Relaxed surfaces of Ag2In2TeSe3 (C2)

Miller indices refer to the conventional cell with roughly a = 13.6 Å, b = 6.3 Å, c = 6.3 Å, beta = 117.0°. A slab's termination, or an adsorbate's site, needn't be the most stable one. Unless it was free, the lattice is the bulk crystal's, which may come from another functional.

A (110) slab (6 Ag, 6 In, 9 Se and 3 Te atoms), relaxed in r2SCAN+rVV10 with the first 11 atoms held:
24
Lattice="6.2477 0 0 -3.0412 6.7611 0 0 0 30.2758" pbc="T T F"
In -1.411 3.856 11.479
Se 0.083 1.817 12.102
Ag 1.8 6.479 12.687
Se 3.307 4.472 13.501
Ag 1.572 2.568 14.147
Te 3.206 0.433 14.803
In -1.465 5.081 15.57
Se 0.065 3.081 16.251
In 4.837 1.045 16.966
Se 3.289 5.767 17.589
Ag 1.8 3.668 18.174
Se 0.534 0.417 7.742
Ag 4.951 1.982 8.259
Ag 1.944 6.008 9.146
Te 3.058 3.403 9.356
In 1.504 1.146 10.002
Se 0.017 5.945 10.815
Se 3.329 1.67 18.983
Ag -1.602 6.691 19.693
Te 0.02 4.436 20.18
In 4.789 2.204 21.11
In 2.218 4.859 21.744
Se 0.162 0.365 21.943
Se 3.189 2.906 22.977

A (11-1) slab (6 Ag, 6 In, 9 Se and 3 Te atoms), relaxed in r2SCAN+rVV10 with the first 8 atoms held:
24
Lattice="7.4136 0 0 -2.2873 7.1248 0 0 0 25.478" pbc="T T F"
In 5.605 0.017 11.629
Se 0.664 0.832 11.622
Ag 0.59 3.47 11.643
Te 3.208 4.368 11.588
Ag -0.32 6.992 13.704
Se 4.416 0.845 13.799
In 4.466 3.457 13.89
Se -0.496 4.348 13.882
Se 3.162 4.442 6.775
Te 0.707 0.787 7.154
In 1.178 3.418 7.887
Ag 3.472 6.675 7.98
Ag 4.165 3.708 9.04
Se -0.611 4.398 9.46
In -0.397 7.014 9.502
Se 4.287 0.957 9.58
Te 0.508 0.672 15.937
In 0.777 3.433 15.993
Se 3.191 4.428 15.954
Ag 5.147 0.067 16.26
Ag 4.701 2.963 17.502
In 0.091 6.74 17.655
Se -0.402 4.258 18.142
Se 4.394 0.693 18.656

A (100) slab (6 Ag, 6 In, 9 Se and 3 Te atoms), relaxed in r2SCAN+rVV10:
24
Lattice="6.1651 0 0 0 6.2477 0 0 0 32.4684" pbc="T T F"
Se 1.392 3.805 6.9
Ag 0.864 2.034 8.575
In 2.751 4.322 8.869
Se 4.697 3.122 10.087
Te 1.52 0.128 10.332
In 3.252 1.766 11.786
Ag 5.924 4.708 11.769
Se 1.583 3.274 13.157
Se 4.691 0.226 13.3
Ag 3.016 4.895 14.639
In 0.155 1.724 14.7
Se 1.65 0.248 16.234
Te 4.684 3.372 16.234
Ag 3.016 1.848 17.829
In 0.155 5.019 17.768
Se 4.691 0.27 19.169
Se 1.583 3.469 19.311
Ag 5.924 2.036 20.699
In 3.252 4.977 20.682
Te 1.52 0.367 22.137
Se 4.697 3.621 22.382
In 2.751 2.421 23.6
Ag 0.864 4.71 23.894
Se 1.392 2.939 25.568

A (001) slab (8 Ag, 8 In, 12 Se and 4 Te atoms), relaxed in r2SCAN+rVV10 with the first 11 atoms held:
32
Lattice="6.1651 0 0 3.0825 6.7424 0 0 0 35.9977" pbc="T T F"
In 3.196 6.267 14.763
Se 1.631 1.527 15.466
Ag 6.157 3.47 16.172
Te 7.715 5.636 16.909
Ag 3.075 1.06 17.646
Se 4.714 3.003 18.352
In 3.196 5.005 19.055
Se 1.597 0.303 19.697
In 6.278 2.343 20.339
Se 7.796 4.345 21.042
Ag 6.157 6.288 21.748
Se 7.691 4.192 7.341
Se 4.712 1.559 8.266
In 6.639 6.058 8.646
In 3.202 3.475 9.144
Se 4.531 5.603 10.025
Ag 5.865 0.877 10.501
Te 1.574 2.806 11.319
Ag 6.159 4.963 12.015
Se 4.696 0.195 12.78
In 3.185 2.202 13.487
Se 4.688 4.232 14.117
Te 4.632 1.717 22.477
Ag 3.065 3.88 23.224
Se 4.72 5.796 23.949
In 6.273 1.045 24.614
Se 1.537 3.15 25.241
In 6.163 5.137 26.046
Se 4.562 0.545 26.539
Ag 3.454 3.053 26.942
Ag 3.198 5.896 27.687
Te 5.179 4.405 28.518

A (11-1) slab (10 Ag, 10 In, 15 Se and 5 Te atoms), relaxed in r2SCAN+rVV10 with the first 16 atoms held:
40
Lattice="7.4136 0 0 -2.2873 7.1248 0 0 0 34.2795" pbc="T T F"
Te 0.645 0.733 13.86
In 0.755 3.507 13.901
Se 3.228 4.322 13.894
Ag 3.153 6.96 13.915
Ag 4.531 3.357 15.976
Se -0.434 4.335 16.071
Se 4.355 0.714 16.154
In -0.384 6.947 16.162
Te 3.208 4.223 18.248
Se 0.665 0.688 18.282
Ag 0.59 3.326 18.303
In 3.319 6.998 18.289
Ag -0.319 6.848 20.364
Se 4.417 0.701 20.459
In 4.466 3.313 20.55
Se -0.495 4.204 20.542
Se -0.376 4.536 6.877
Se 4.452 0.801 7.406
Ag 5.044 3.344 7.937
In -0.069 6.758 7.978
Ag 0.302 3.792 9.273
In 5.688 0.013 9.546
Se 0.676 1.027 9.495
Te 3.097 4.371 9.538
Ag -0.362 6.983 11.539
Se 4.404 0.811 11.692
Se -0.527 4.323 11.742
In 4.429 3.418 11.781
Te 0.676 0.579 22.632
In 0.727 3.352 22.68
Se 3.219 4.153 22.713
Ag 3.175 6.801 22.684
Se -0.555 4.207 24.784
Se 4.399 0.736 24.874
In -0.272 6.806 24.921
Ag 4.151 3.506 25.129
Ag 1.235 3.117 26.324
In 3.675 6.501 26.409
Se 0.754 0.576 26.992
Te 3.335 4.147 27.655

A (20-1) slab (8 Ag, 8 In, 12 Se and 4 Te atoms), relaxed in r2SCAN+rVV10 with the first 11 atoms held:
32
Lattice="6.1651 0 0 3.0825 6.8185 0 0 0 35.5821" pbc="T T F"
Se 7.796 4.123 14.709
In 3.196 2.118 15.313
Te 1.55 0 16.032
In 6.278 4.701 16.751
Se 4.714 2.695 17.355
Ag 6.157 0.644 18.228
Se 7.762 5.35 18.789
Ag 3.075 3.236 19.35
Se 1.631 1.185 20.223
In 6.278 5.998 20.827
Te 4.632 3.88 21.546
Se 4.259 4.425 7.399
Ag 6.177 5.768 8.172
Ag 5.769 2.851 8.715
Se 4.848 0.328 9.263
In 3.328 5.048 9.704
Te 1.629 2.949 10.504
In 3.202 0.77 11.258
Se 4.713 5.606 11.864
Ag 6.208 3.566 12.676
Se 4.682 1.487 13.274
Ag 3.057 6.185 13.839
In 6.291 1.769 22.258
Se 7.816 6.585 22.874
Ag 3.086 4.507 23.796
Se 1.559 2.42 24.314
Ag 3.371 0.596 24.977
Se 4.92 5.226 25.552
In 6.238 3.073 26.378
In 2.823 5.607 26.953
Te 4.546 1.124 27.399
Se 1.812 3.655 28.17
